Trigonal Y2Ta2Rh3 from first principles

Y2Ta2Rh3 was built from Y2Hf2Ir3 (R-3m; itself a constructed crystal) by replacing Ir by Rh, then replacing Hf by Ta.

The geometry is from r2SCAN (VASP, 450 eV cutoff) under symmetry constraints. Values from PBEsol (GPAW), the machine-learned potential MACE-MPA-0 and BEEF-vdW (VASP) follow a separate relaxation.

Computing times, on virtual CPUs of a shared Intel Xeon server
Method | k-points | One run
r2SCAN (VASP) | 10×10×10 | not given
r2SCAN (GPAW) | 10×10×10 | 21 min on 8 CPUs
PBEsol (GPAW) | 10×10×10 | 7 min on 8 CPUs
BEEF-vdW (VASP) | 10×10×10 | not given
MACE-MPA-0 | n/a | under 1 s on 1 CPU
PBEsol+DMFT (w2dynamics) | 10×10×10 | not given
One run is the wall time to compute the 7-atom cell from scratch, at fixed geometry with those k-points, plus any analysis of its bands, orbitals and charges, which differs between methods. DMFT's k-points and times are for primitive cells, which can have fewer atoms, and one run covers its bands and all the iterations of its loop.

BEEF-vdW is a GGA with nonlocal correlation for dispersion forces, fitted with surface chemistry in mind. The density of states is a broadened average over interpolated bands, and can be 20% or more from the value at the Fermi level itself.

The crystal is trigonal (R-3m). Its primitive cell in extended XYZ format, in Å:
7
Lattice="-2.2134 3.8337 0 2.2134 3.8337 0 -2.2134 -1.2779 -8.6553" pbc="T T T"
Y 0 2.556 -5.528
Y -2.213 3.834 -3.128
Ta -2.213 1.278 -7.625
Ta 0 5.112 -1.03
Rh 0 0 0
Rh 0 2.556 -1.589
Rh -2.213 3.834 -7.067

Method | Formation energy (eV/atom) | Volume per atom (Å³) | Bulk modulus (GPa) | Density of states at E_F (states/eV per atom)
r2SCAN | −0.509 | 20.98 | n/a | 0.64
PBEsol | −0.431 | 20.20 | n/a | 0.83
MACE-MPA-0 | −0.444 | 21.48 | 73 | n/a
BEEF-vdW | −0.422 | 21.00 | n/a | 0.86

It has no band gap in r2SCAN, and the states at the Fermi level are mainly Ta d and Rh d. Dynamical mean-field theory (PBEsol+DMFT in w2dynamics; U = 4.5 eV and J = 0.67 eV on Rh d) describes the paramagnet at 600 K. Such results depend on U and J. The paramagnet is a Fermi liquid. It has a mass enhancement of 1.0 and no large unscreened d moment.

At 0 K, MACE-MPA-0 finds no imaginary vibration in a supercell of 28 atoms.